Relaxed surfaces of CrWTa5C5 (Cm)

Miller indices refer to the conventional cell with roughly a = 9.8 Å, b = 4.3 Å, c = 6.9 Å, beta = 98.1°. A slab's termination, or an adsorbate's site, needn't be the most stable one. Unless it was free, the lattice is the bulk crystal's, which may come from another functional.

A (010) slab (50 C, 10 Cr, 50 Ta and 10 W atoms), relaxed in r2SCAN:
120
Lattice="9.683 0 0 -1.9213 13.6741 0 0 0 23.7319" pbc="T T F"
C 1.976 0.967 7.339
C 5.815 2.935 7.327
C 0.025 4.869 7.338
C 1.016 7.804 7.339
C 4.855 9.772 7.327
C -0.935 11.706 7.338
C 8.737 1.941 7.417
C 6.75 5.864 7.353
C 7.776 8.778 7.417
C 5.789 12.701 7.353
Cr -0.932 6.79 7.499
Cr -1.893 13.627 7.499
Ta 6.914 1.031 7.576
Ta 3.897 1.96 7.589
Ta 0.887 2.856 7.563
W 7.748 3.98 7.626
Ta 4.904 4.834 7.553
Ta 1.829 5.882 7.555
Ta 5.953 7.868 7.576
Ta 2.936 8.797 7.589
Ta -0.074 9.693 7.563
W 6.787 10.818 7.626
Ta 3.943 11.671 7.553
Ta 0.869 12.719 7.555
C 6.774 0.934 9.65
C 0.983 2.948 9.648
C 4.828 4.942 9.642
C 1.93 5.849 9.645
C 5.814 7.771 9.65
C 0.022 9.785 9.648
C 3.868 11.779 9.642
C 0.97 12.686 9.645
Ta 2.003 0.987 9.707
C 3.903 1.926 9.657
Ta 8.702 2.041 9.697
Ta 5.818 2.917 9.693
W 2.915 3.956 9.671
Ta -0.063 4.836 9.682
Ta 6.753 5.825 9.688
Cr 3.869 6.82 9.703
Ta 1.043 7.824 9.707
C 2.942 8.763 9.657
Ta 7.741 8.879 9.697
Ta 4.858 9.754 9.693
W 1.954 10.793 9.671
Ta -1.024 11.673 9.682
Ta 5.793 12.662 9.688
Cr 2.908 13.657 9.703
C 1.923 0.934 11.866
Ta 6.877 1.002 11.866
C 8.751 1.913 11.866
Ta 3.856 2.053 11.866
Ta 0.939 2.891 11.866
C 5.819 2.953 11.866
W 7.736 3.983 11.866
Ta 4.818 4.844 11.866
C -0.011 4.914 11.866
Ta 1.866 5.842 11.866
C 6.777 5.864 11.866
Cr 8.726 6.791 11.866
C 0.962 7.771 11.866
Ta 5.916 7.839 11.866
C 7.79 8.75 11.866
Ta 2.895 8.891 11.866
Ta -0.022 9.728 11.866
C 4.858 9.79 11.866
W 6.775 10.82 11.866
Ta 3.857 11.681 11.866
C -0.972 11.751 11.866
Ta 0.906 12.679 11.866
C 5.816 12.701 11.866
Cr 7.765 13.628 11.866
Ta 2.003 0.987 14.025
Ta 8.702 2.041 14.035
Ta 5.818 2.917 14.039
Ta -0.063 4.836 14.05
Ta 6.753 5.825 14.044
Cr 3.869 6.82 14.029
Ta 1.043 7.824 14.025
Ta 7.741 8.879 14.035
Ta 4.858 9.754 14.039
Ta -1.024 11.673 14.05
Ta 5.793 12.662 14.044
Cr 2.908 13.657 14.029
C 6.774 0.934 14.082
C 3.903 1.926 14.075
C 0.983 2.948 14.084
W 2.915 3.956 14.061
C 4.828 4.942 14.089
C 1.93 5.849 14.087
C 5.814 7.771 14.082
C 2.942 8.763 14.075
C 0.022 9.785 14.084
W 1.954 10.793 14.061
C 3.868 11.779 14.089
C 0.97 12.686 14.087
Ta 3.897 1.96 16.143
W 7.748 3.98 16.105
Ta 2.936 8.797 16.143
W 6.787 10.818 16.105
Ta 6.914 1.031 16.156
Ta 0.887 2.856 16.169
Ta 4.904 4.834 16.179
Ta 1.829 5.882 16.176
Cr -0.932 6.79 16.232
Ta 5.953 7.868 16.156
Ta -0.074 9.693 16.169
Ta 3.943 11.671 16.179
Ta 0.869 12.719 16.176
Cr -1.893 13.627 16.232
C 8.737 1.941 16.315
C 7.776 8.778 16.315
C 1.976 0.967 16.393
C 5.815 2.935 16.405
C 0.025 4.869 16.394
C 6.75 5.864 16.379
C 1.016 7.804 16.393
C 4.855 9.772 16.405
C -0.935 11.706 16.394
C 5.789 12.701 16.379

A (10-1) slab (40 C, 8 Cr, 40 Ta and 8 W atoms), relaxed in r2SCAN with the first 36 atoms held:
96
Lattice="4.4159 0 0 0 22.1653 0 0 0 26.3965" pbc="T T F"
Ta 2.208 2.971 11.199
Ta 2.208 14.053 11.199
C 0 3.008 11.309
C 0 14.091 11.309
C 2.208 0.858 11.687
Ta 0 0.954 11.709
C 2.208 11.94 11.687
Ta 0 12.037 11.709
W 2.208 9.801 12.057
W 2.208 20.884 12.057
C 2.208 7.713 12.493
C 2.208 18.795 12.493
Ta 0 7.762 12.583
Ta 0 18.845 12.583
Ta 2.208 5.665 12.909
Ta 2.208 16.748 12.909
C 0 5.591 12.973
C 0 16.673 12.973
Cr 0 3.485 13.424
Cr 0 14.567 13.424
C 0 1.372 13.842
C 0 12.455 13.842
Ta 2.208 1.221 13.866
Ta 2.208 12.303 13.866
Ta 0 10.243 14.186
Ta 0 21.326 14.186
C 2.208 10.28 14.296
C 2.208 21.363 14.296
C 0 8.13 14.674
Ta 2.208 8.226 14.696
C 0 19.213 14.674
Ta 2.208 19.309 14.696
W 0 5.991 15.044
W 0 17.073 15.044
C 0 3.902 15.48
C 0 14.985 15.48
Cr 0 10.929 7.553
Cr 0 22.011 7.553
C 0 8.919 7.785
C 0 20.001 7.785
Ta 2.208 8.839 8.029
Ta 2.208 19.922 8.029
C 2.208 6.802 8.276
C 2.208 17.884 8.276
Ta 0 6.84 8.509
Ta 0 17.923 8.509
C 0 4.598 8.568
C 0 15.681 8.568
Ta 2.208 4.794 8.835
Ta 2.208 15.877 8.835
W 0 2.647 9.295
W 0 13.73 9.295
C 0 0.517 9.468
C 0 11.6 9.468
Ta 2.208 0.507 9.583
Ta 2.208 11.59 9.583
C 2.208 9.39 9.991
Ta 0 9.472 10.021
C 2.208 20.472 9.991
Ta 0 20.555 10.021
Cr 2.208 7.293 10.458
Cr 2.208 18.376 10.458
Ta 0 5.125 10.899
C 2.208 5.204 10.852
Ta 0 16.208 10.899
C 2.208 16.287 10.852
Ta 2.208 3.991 15.481
Ta 2.208 15.074 15.481
Ta 0 1.801 15.91
C 2.208 1.78 15.905
Ta 0 12.883 15.91
C 2.208 12.863 15.905
Cr 2.208 10.779 16.381
Cr 2.208 21.862 16.381
Ta 0 8.408 16.912
C 2.208 8.616 16.864
Ta 0 19.491 16.912
C 2.208 19.699 16.864
Ta 2.208 6.26 17.107
Ta 2.208 17.342 17.107
C 0 6.368 17.335
C 0 17.451 17.335
Ta 0 4.296 17.55
Ta 0 15.378 17.55
W 2.208 2.183 17.823
C 2.208 4.254 17.835
W 2.208 13.266 17.823
C 2.208 15.336 17.835
Ta 0 0.25 18.418
Ta 0 11.333 18.418
C 2.208 0.308 18.627
C 2.208 11.39 18.627
Ta 2.208 9.382 18.764
Ta 2.208 20.464 18.764
C 0 9.288 18.938
C 0 20.37 18.938

A (010) slab (40 C, 8 Cr, 40 Ta and 8 W atoms), relaxed in r2SCAN:
96
Lattice="9.683 0 0 -1.9213 13.6741 0 0 0 21.5239" pbc="T T F"
C 1.97 0.969 7.336
C 5.814 2.934 7.317
C 0.014 4.874 7.344
C 1.009 7.806 7.336
C 4.853 9.771 7.317
C -0.947 11.711 7.344
C 8.734 1.945 7.412
C 6.758 5.863 7.356
C 7.774 8.782 7.412
C 5.798 12.7 7.356
Cr -0.942 6.794 7.494
Cr -1.902 13.631 7.494
Ta 6.915 1.029 7.581
Ta 3.902 1.948 7.588
Ta 0.88 2.856 7.568
W 7.753 3.98 7.618
Ta 4.917 4.83 7.551
Ta 1.817 5.886 7.555
Ta 5.954 7.866 7.581
Ta 2.941 8.785 7.588
Ta -0.081 9.693 7.568
W 6.792 10.817 7.618
Ta 3.956 11.667 7.551
Ta 0.856 12.723 7.555
C 6.771 0.924 9.642
C 3.904 1.926 9.643
C 0.98 2.949 9.638
C 4.834 4.937 9.63
C 1.925 5.855 9.633
C 5.811 7.761 9.642
C 2.943 8.763 9.643
C 0.019 9.787 9.638
C 3.873 11.774 9.63
C 0.964 12.692 9.633
Ta 1.998 0.992 9.718
Ta 8.689 2.054 9.699
Ta 5.823 2.918 9.702
W 2.917 3.965 9.653
Ta -0.067 4.843 9.693
Ta 6.761 5.816 9.703
Cr 3.864 6.819 9.695
Ta 1.037 7.829 9.718
Ta 7.729 8.891 9.699
Ta 4.863 9.755 9.702
W 1.956 10.802 9.653
Ta -1.028 11.68 9.693
Ta 5.801 12.653 9.703
Cr 2.903 13.656 9.695
Ta 6.839 0.992 11.806
Ta 3.848 2.054 11.825
Ta 0.982 2.918 11.822
Ta 4.775 4.843 11.831
Ta 1.92 5.816 11.821
Cr 8.706 6.819 11.829
Ta 5.878 7.829 11.806
Ta 2.887 8.891 11.825
Ta 0.021 9.755 11.822
Ta 3.814 11.68 11.831
Ta 0.959 12.653 11.821
Cr 7.745 13.656 11.829
C 1.93 0.924 11.882
C 8.745 1.926 11.881
C 5.821 2.949 11.886
W 7.758 3.965 11.871
C -0.008 4.937 11.894
C 6.767 5.855 11.89
C 0.969 7.761 11.882
C 7.784 8.763 11.881
C 4.86 9.787 11.886
W 6.797 10.802 11.871
C -0.969 11.774 11.894
C 5.806 12.692 11.89
Ta 2.073 1.029 13.943
Ta 8.743 1.948 13.935
W 2.911 3.98 13.906
Ta 1.112 7.866 13.943
Ta 7.783 8.785 13.935
W 1.95 10.817 13.906
Ta 5.721 2.856 13.956
Ta 0.075 4.83 13.973
Ta 6.658 5.886 13.969
Cr 3.9 6.794 14.03
Ta 4.76 9.693 13.956
Ta -0.885 11.667 13.973
Ta 5.698 12.723 13.969
Cr 2.939 13.631 14.03
C 3.893 1.945 14.112
C 2.932 8.782 14.112
C 6.811 0.969 14.187
C 0.972 2.934 14.207
C 4.856 4.874 14.179
C 1.917 5.863 14.168
C 5.851 7.806 14.187
C 0.012 9.771 14.207
C 3.895 11.711 14.179
C 0.956 12.7 14.168

A (010) slab with H added as an adsorbate (40 C, 8 Cr, 1 H, 40 Ta and 8 W atoms, net moment 0.6 μB), relaxed in r2SCAN with the first 48 atoms held:
97
Lattice="9.683 0 0 -1.9213 13.6741 0 0 0 21.5239" pbc="T T F"
C 1.97 0.969 6.086
C 5.814 2.934 6.067
C 0.014 4.874 6.094
C 6.758 5.863 6.106
C 1.009 7.806 6.086
C 4.853 9.771 6.067
C -0.947 11.711 6.094
C 5.798 12.7 6.106
C 8.734 1.945 6.162
Cr -0.942 6.794 6.244
C 7.774 8.782 6.162
Cr -1.902 13.631 6.244
Ta 6.915 1.029 6.331
Ta 3.902 1.948 6.338
Ta 0.88 2.856 6.318
Ta 4.917 4.83 6.301
Ta 1.817 5.886 6.305
Ta 5.954 7.866 6.331
Ta 2.941 8.785 6.338
Ta -0.081 9.693 6.318
Ta 3.956 11.667 6.301
Ta 0.856 12.723 6.305
W 7.753 3.98 6.368
W 6.792 10.817 6.368
C 6.771 0.924 8.392
C 3.904 1.926 8.393
Ta 8.689 2.054 8.449
C 0.98 2.949 8.388
W 2.917 3.965 8.403
Ta -0.067 4.843 8.443
C 4.834 4.937 8.38
C 1.925 5.855 8.383
Cr 3.864 6.819 8.445
C 5.811 7.761 8.392
C 2.943 8.763 8.393
Ta 7.729 8.891 8.449
C 0.019 9.787 8.388
W 1.956 10.802 8.403
Ta -1.028 11.68 8.443
C 3.873 11.774 8.38
C 0.964 12.692 8.383
Cr 2.903 13.656 8.445
Ta 1.998 0.992 8.468
Ta 5.823 2.918 8.452
Ta 6.761 5.816 8.453
Ta 1.037 7.829 8.468
Ta 4.863 9.755 8.452
Ta 5.801 12.653 8.453
C 1.93 0.926 10.63
Ta 6.841 0.992 10.557
C 8.749 1.924 10.625
Ta 3.848 2.053 10.574
Ta 0.981 2.922 10.569
C 5.819 2.947 10.634
W 7.759 3.957 10.633
Ta 4.774 4.841 10.578
C -0.009 4.94 10.643
Ta 1.922 5.818 10.569
C 6.768 5.851 10.637
Cr 8.709 6.821 10.575
C 0.972 7.762 10.63
Ta 5.879 7.826 10.553
C 7.784 8.763 10.624
Ta 2.888 8.894 10.574
Ta 0.023 9.758 10.575
C 4.863 9.786 10.636
W 6.796 10.809 10.638
Ta 3.815 11.68 10.584
Ta 0.956 12.65 10.578
C 5.806 12.696 10.65
Cr 7.75 13.656 10.596
C -0.969 11.772 10.654
Ta 2.072 1.039 12.689
Ta 8.725 1.995 12.677
Ta 5.717 2.855 12.704
W 2.909 3.981 12.66
Ta 0.081 4.846 12.723
Ta 6.657 5.875 12.716
Ta 1.118 7.867 12.691
Ta 7.806 8.732 12.671
Ta 4.763 9.682 12.701
W 1.946 10.827 12.652
Ta -0.922 11.671 12.745
Ta 5.727 12.721 12.738
Cr 3.904 6.793 12.78
Cr 2.941 13.629 12.787
C 6.817 0.969 12.931
C 3.892 1.946 12.862
C 4.853 4.871 12.931
C 1.927 5.869 12.917
C 5.857 7.802 12.942
C 2.933 8.784 12.857
C 0.003 9.775 12.948
C 3.91 11.71 12.918
C 0.941 12.702 12.913
C 0.97 2.943 12.962
H 7.238 12.176 13.829

A (010) slab with S added as an adsorbate (40 C, 8 Cr, 1 S, 40 Ta and 8 W atoms, net moment 0.4 μB), relaxed in r2SCAN with the first 48 atoms held:
97
Lattice="9.683 0 0 -1.9213 13.6741 0 0 0 21.5239" pbc="T T F"
C 1.97 0.969 6.086
C 5.814 2.934 6.067
C 0.014 4.874 6.094
C 6.758 5.863 6.106
C 1.009 7.806 6.086
C 4.853 9.771 6.067
C -0.947 11.711 6.094
C 5.798 12.7 6.106
C 8.734 1.945 6.162
Cr -0.942 6.794 6.244
C 7.774 8.782 6.162
Cr -1.902 13.631 6.244
Ta 6.915 1.029 6.331
Ta 3.902 1.948 6.338
Ta 0.88 2.856 6.318
Ta 4.917 4.83 6.301
Ta 1.817 5.886 6.305
Ta 5.954 7.866 6.331
Ta 2.941 8.785 6.338
Ta -0.081 9.693 6.318
Ta 3.956 11.667 6.301
Ta 0.856 12.723 6.305
W 7.753 3.98 6.368
W 6.792 10.817 6.368
C 6.771 0.924 8.392
C 3.904 1.926 8.393
Ta 8.689 2.054 8.449
C 0.98 2.949 8.388
W 2.917 3.965 8.403
Ta -0.067 4.843 8.443
C 4.834 4.937 8.38
C 1.925 5.855 8.383
Cr 3.864 6.819 8.445
C 5.811 7.761 8.392
C 2.943 8.763 8.393
Ta 7.729 8.891 8.449
C 0.019 9.787 8.388
W 1.956 10.802 8.403
Ta -1.028 11.68 8.443
C 3.873 11.774 8.38
C 0.964 12.692 8.383
Cr 2.903 13.656 8.445
Ta 1.998 0.992 8.468
Ta 5.823 2.918 8.452
Ta 6.761 5.816 8.453
Ta 1.037 7.829 8.468
Ta 4.863 9.755 8.452
Ta 5.801 12.653 8.453
C 1.932 0.927 10.636
Ta 6.85 0.998 10.562
Ta 3.857 2.049 10.575
Ta 0.98 2.911 10.572
C 5.823 2.953 10.65
W 7.76 3.957 10.619
Ta 4.777 4.841 10.575
Ta 1.909 5.82 10.569
C 6.767 5.847 10.649
Cr 8.707 6.814 10.606
C 0.966 7.764 10.63
Ta 5.882 7.827 10.558
C 7.784 8.761 10.631
Ta 2.886 8.89 10.574
Ta 0.017 9.756 10.572
C 4.86 9.785 10.636
W 6.798 10.805 10.628
Ta 3.813 11.678 10.579
C -0.966 11.775 10.644
Ta 0.959 12.656 10.571
C 5.806 12.695 10.643
Cr 7.749 13.652 10.562
C 8.746 1.93 10.657
C -0.012 4.931 10.651
W 2.916 3.992 12.631
Ta 2.088 1.042 12.696
Ta 8.702 2.044 12.739
Ta 5.766 2.887 12.736
Ta 6.624 5.849 12.748
Ta 1.109 7.87 12.69
Ta 7.773 8.79 12.685
Ta 4.761 9.694 12.706
W 1.952 10.816 12.659
Ta -0.884 11.673 12.723
Ta 5.696 12.727 12.72
Ta 0.079 4.803 12.751
Cr 3.882 6.814 12.762
Cr 2.928 13.624 12.771
C 6.794 0.946 12.896
C 3.913 1.951 12.856
C 1.009 2.925 12.92
C 4.799 4.911 12.876
C 1.914 5.868 12.904
C 5.849 7.804 12.941
C 2.93 8.79 12.863
C 3.899 11.708 12.928
C 0.959 12.697 12.924
C 0.005 9.772 12.956
S 7.771 4.026 14.161

A (010) slab with S added as an adsorbate (40 C, 8 Cr, 1 S, 40 Ta and 8 W atoms, net moment 0.5 μB), relaxed in r2SCAN with the first 48 atoms held:
97
Lattice="9.683 0 0 -1.9213 13.6741 0 0 0 21.5239" pbc="T T F"
C 1.97 0.969 6.086
C 5.814 2.934 6.067
C 0.014 4.874 6.094
C 6.758 5.863 6.106
C 1.009 7.806 6.086
C 4.853 9.771 6.067
C -0.947 11.711 6.094
C 5.798 12.7 6.106
C 8.734 1.945 6.162
Cr -0.942 6.794 6.244
C 7.774 8.782 6.162
Cr -1.902 13.631 6.244
Ta 6.915 1.029 6.331
Ta 3.902 1.948 6.338
Ta 0.88 2.856 6.318
Ta 4.917 4.83 6.301
Ta 1.817 5.886 6.305
Ta 5.954 7.866 6.331
Ta 2.941 8.785 6.338
Ta -0.081 9.693 6.318
Ta 3.956 11.667 6.301
Ta 0.856 12.723 6.305
W 7.753 3.98 6.368
W 6.792 10.817 6.368
C 6.771 0.924 8.392
C 3.904 1.926 8.393
Ta 8.689 2.054 8.449
C 0.98 2.949 8.388
W 2.917 3.965 8.403
Ta -0.067 4.843 8.443
C 4.834 4.937 8.38
C 1.925 5.855 8.383
Cr 3.864 6.819 8.445
C 5.811 7.761 8.392
C 2.943 8.763 8.393
Ta 7.729 8.891 8.449
C 0.019 9.787 8.388
W 1.956 10.802 8.403
Ta -1.028 11.68 8.443
C 3.873 11.774 8.38
C 0.964 12.692 8.383
Cr 2.903 13.656 8.445
Ta 1.998 0.992 8.468
Ta 5.823 2.918 8.452
Ta 6.761 5.816 8.453
Ta 1.037 7.829 8.468
Ta 4.863 9.755 8.452
Ta 5.801 12.653 8.453
C 1.934 0.924 10.632
Ta 6.85 0.999 10.553
C 8.752 1.93 10.627
Ta 3.853 2.05 10.572
Ta 0.985 2.919 10.568
C 5.829 2.95 10.633
Ta 4.783 4.84 10.578
Ta 1.921 5.818 10.565
C 6.77 5.858 10.65
Cr 8.696 6.83 10.558
C 0.961 7.759 10.642
Ta 5.875 7.834 10.56
C 7.775 8.77 10.647
Ta 2.87 8.902 10.578
Ta 0.011 9.754 10.577
C 4.856 9.785 10.635
W 6.794 10.805 10.604
Ta 3.813 11.678 10.579
C -0.972 11.771 10.644
Ta 0.956 12.648 10.573
C 5.8 12.696 10.641
Cr 7.747 13.653 10.589
W 7.768 3.978 10.654
C -0.003 4.945 10.658
W 2.938 3.967 12.648
W 1.944 10.827 12.644
Ta 2.072 1.027 12.692
Ta 8.757 1.944 12.678
Ta 5.729 2.847 12.701
Ta 6.648 5.921 12.74
Cr 3.892 6.784 12.746
Ta 1.089 7.846 12.719
Ta 7.81 8.703 12.723
Ta 4.744 9.686 12.702
Ta -0.899 11.665 12.724
Ta 5.692 12.718 12.716
Ta 0.131 4.852 12.752
Cr 2.933 13.632 12.786
C 6.82 0.969 12.94
C 3.899 1.934 12.856
C 4.869 4.865 12.929
C 1.992 5.849 12.87
C 5.796 7.821 12.881
C 2.917 8.776 12.854
C 0.015 9.795 12.935
C 3.886 11.716 12.933
C 0.943 12.701 12.917
C 0.985 2.936 12.964
S 8.693 6.68 14.1
